Relaxed crystal structures

PbO (I41/a), relaxed in HSE06:
{"group": "I4_1/a", "origin": 2, "cell": {"a": 10.145, "c": 7.875}, "sites": [["Pb", "16f", 0.9941, -0.0011, 0.2191], ["O", "16f", 0.0996, 0.0929, 0.0058]]}

PbO (Im-3), relaxed in HSE06:
{"group": "Im-3", "cell": {"a": 11.103}, "sites": [["Pb", "24g", 0, 0.3474, 0.1805], ["O", "24g", 0, 0.3, 0.3727]]}

PbO (R-3), relaxed in HSE06:
{"group": "R-3", "cell": {"a": 10.857, "c": 9.032}, "sites": [["Pb", "18f", 0.5115, 0.9093, 0.8535], ["O", "18f", 0.59, 0.9653, 0.0823]]}

PbO (I41/a), relaxed in HSE06:
{"group": "I4_1/a", "origin": 2, "cell": {"a": 14.416, "c": 7.886}, "sites": [["Pb", "16f", 0.8636, 0.1375, 0.2324], ["Pb", "16f", 0.8685, 0.129, 0.795], ["O", "16f", 0.961, 0.1215, 0.0172], ["O", "16f", 0.7702, 0.1254, 0.0103]]}

PbO (C2/c), relaxed in HSE06:
{"group": "C2/c", "cell": {"a": 13.615, "b": 7.807, "c": 13.501, "beta": 93.95}, "sites": [["Pb", "8f", 0.8855, 0.9951, 0.1639], ["Pb", "8f", 0.8833, 0.5436, 0.1501], ["Pb", "8f", 0.8646, 0.2559, 0.4036], ["Pb", "8f", 0.8767, 0.8103, 0.4088], ["O", "8f", 0.9272, 0.7676, 0.06], ["O", "8f", 0.8529, 0.7545, 0.2497], ["O", "8f", 0.9505, 1.0366, 0.3431], ["O", "8f", 0.7651, 0.0405, 0.4209]]}

PbO (Imma), relaxed in HSE06:
{"group": "Imma", "cell": {"a": 7.989, "b": 11.293, "c": 8.019}, "sites": [["Pb", "8h", 0, 0.0116, 0.2271], ["Pb", "8i", 0.231, 0.25, 0.0226], ["O", "8g", 0.25, 0.125, 0.25], ["O", "8h", 0, 0.1254, 1.0013]]}

PbO (R-3), relaxed in SCAN:
{"group": "R-3", "cell": {"a": 15.009, "c": 8.687}, "sites": [["Pb", "18f", 0.0553, 0.1805, 0.3329], ["Pb", "18f", 0.0036, 0.5728, 0.6804], ["O", "18f", 0.06, 0.333, 0.4052], ["O", "18f", 0.0686, 0.1819, 0.5912]]}

PbO2 (P42/mnm), relaxed in HSE06:
{"group": "P4_2/mnm", "cell": {"a": 4.976, "c": 3.36}, "sites": [["Pb", "2a", 0, 0, 0], ["O", "4f", 0.3076, 0.3076, 0]]}
